Relaxed structures: Fm-3m Ca(111) on P213 RuSi(100)

5 cells of Ca(111) on 3 of RuSi(100), with [1-21] along [011]; the film is strained by +1.6% and −2.3% in the plane and +0.1% along its normal. The learned potential PET-MAD placed the film on the substrate, for up to three pairs of terminations. DFT then relaxed up to 6 Å on each side of the interface, with the rest of the substrate held and the rest of the film rigid, and the same atoms of each slab alone.

The interface (Ca20Ru60Si60), relaxed in r2SCAN+rVV10:
140
Lattice="4.7012 4.7012 0 -9.4023 4.7012 0 0 0 48" pbc="T T F"
Ru 0.489 2.013 7.197
Si -1.817 2.802 7.229
Ru -4.212 6.714 7.197
Ru 0.489 6.714 7.197
Si -6.518 7.503 7.229
Si -1.817 7.503 7.229
Si -4.279 4.338 7.925
Si 0.423 4.338 7.925
Si -4.279 9.039 7.925
Ru -6.551 5.182 8.079
Ru -1.85 5.182 8.079
Ru 2.851 5.182 8.079
Si -0.424 1.938 9.419
Ru -2.861 2.915 9.412
Ru 1.84 2.915 9.412
Si -5.126 6.639 9.419
Si -0.424 6.639 9.419
Ru -2.861 7.616 9.412
Si -7.449 5.135 10.293
Si -2.748 5.135 10.293
Si 1.954 5.135 10.293
Ru -5.251 4.15 10.431
Ru -0.55 4.15 10.431
Ru -5.251 8.851 10.431
Ru 0.548 1.786 11.651
Ru -4.153 6.488 11.651
Ru 0.548 6.488 11.651
Si -1.935 2.766 11.803
Si 2.766 2.766 11.803
Si -1.935 7.467 11.803
Si -4.288 4.288 12.623
Si 0.413 4.288 12.623
Si -4.288 8.99 12.623
Ru -6.487 5.266 12.775
Ru -1.786 5.266 12.775
Ru 2.915 5.266 12.775
Ru -2.915 2.915 13.996
Ru 1.786 2.915 13.996
Ru -2.915 7.616 13.996
Si -0.413 1.938 14.148
Si -5.114 6.639 14.148
Si -0.413 6.639 14.148
Si -7.465 5.114 14.974
Si -2.763 5.114 14.974
Si 1.938 5.114 14.974
Ru -5.266 4.136 15.126
Ru -0.565 4.136 15.126
Ru 4.136 4.136 15.126
Ru 0.565 1.786 16.347
Ru -4.136 6.487 16.347
Ru 0.565 6.487 16.347
Si -1.938 2.763 16.499
Si 2.763 2.763 16.499
Si -1.938 7.465 16.499
Si -4.288 4.288 17.325
Si 0.413 4.288 17.325
Si -4.288 8.99 17.325
Ru -6.487 5.266 17.477
Ru -1.786 5.266 17.477
Ru 2.915 5.266 17.477
Ru -2.915 2.915 18.698
Ru 1.786 2.915 18.698
Ru -2.915 7.616 18.698
Si -0.413 1.938 18.85
Si -5.114 6.639 18.85
Si -0.413 6.639 18.85
Si -7.465 5.114 19.675
Si -2.763 5.114 19.675
Si 1.938 5.114 19.675
Ru -5.266 4.136 19.827
Ru -0.565 4.136 19.827
Ru 4.136 4.136 19.827
Ru 0.565 1.786 21.048
Ru -4.136 6.487 21.048
Ru 0.565 6.487 21.048
Si -1.938 2.763 21.2
Si 2.763 2.763 21.2
Si -1.938 7.465 21.2
Si -4.288 4.288 22.026
Si 0.413 4.288 22.026
Si -4.288 8.99 22.026
Ru -6.487 5.266 22.178
Ru -1.786 5.266 22.178
Ru 2.915 5.266 22.178
Ru -2.915 2.915 23.399
Ru 1.786 2.915 23.399
Ru -2.915 7.616 23.399
Si -0.413 1.938 23.551
Si -5.114 6.639 23.551
Si -0.413 6.639 23.551
Si -7.463 5.112 24.384
Si -2.771 5.112 24.382
Si 1.928 5.12 24.385
Ru -5.251 4.138 24.511
Ru -0.561 4.135 24.523
Ru -5.258 8.838 24.511
Ru 0.547 1.783 25.729
Ru -4.145 6.484 25.733
Ru 0.545 6.504 25.742
Si -1.968 2.809 25.921
Si 2.763 2.776 25.86
Si -1.94 7.485 25.876
Si 0.432 4.303 26.746
Si -4.285 8.971 26.738
Si -4.276 4.276 26.771
Ru -6.491 5.28 26.783
Ru -1.813 5.275 26.806
Ru 2.878 5.287 26.791
Ru 1.849 2.838 28.041
Ru -2.918 2.831 28.145
Ru -2.878 7.536 28.066
Si -0.373 1.904 28.231
Si -5.093 6.607 28.407
Si -0.455 6.626 28.382
Si -7.609 5.19 28.908
Ru -0.509 4.187 29.04
Si 1.797 5.115 28.976
Si -2.859 5.165 28.968
Ru -5.283 4.272 29.123
Ru 4.186 4.275 29.065
Ca 2.563 2.638 30.967
Ca -3.017 7.939 31.023
Ca -1.063 1.72 31.062
Ca -0.223 5.587 31.301
Ca -3.921 4.295 31.527
Ca -5.155 8.898 34.372
Ca 0.481 3.273 34.466
Ca -6.129 5.175 34.472
Ca -3.235 2.304 34.617
Ca -2.318 6.122 34.566
Ca -5.385 3.042 37.727
Ca -1.624 3.983 37.727
Ca 2.137 4.923 37.727
Ca -8.205 5.863 37.727
Ca -4.444 6.803 37.727
Ca -0.877 1.897 40.854
Ca -7.458 3.777 40.854
Ca -3.697 4.717 40.854
Ca 0.064 5.657 40.854
Ca -6.518 7.538 40.854

The strained slab of Fm-3m Ca(111) alone (Ca20), relaxed in r2SCAN+rVV10:
20
Lattice="4.7012 4.7012 0 -9.4023 4.7012 0 0 0 23.04" pbc="T T F"
Ca -1.17 1.649 6.787
Ca 2.583 2.594 6.818
Ca -3.996 4.47 6.813
Ca -0.235 5.411 6.807
Ca -3.054 8.227 6.798
Ca -3.277 2.348 9.932
Ca 0.471 3.285 9.927
Ca -6.101 5.169 9.936
Ca -2.341 6.116 9.93
Ca -5.159 8.932 9.926
Ca -5.389 3.054 13.126
Ca -1.628 3.994 13.126
Ca 2.133 4.934 13.126
Ca -8.21 5.874 13.126
Ca -4.449 6.814 13.126
Ca -0.881 1.908 16.253
Ca -7.463 3.788 16.253
Ca -3.702 4.728 16.253
Ca 0.059 5.669 16.253
Ca -6.523 7.549 16.253
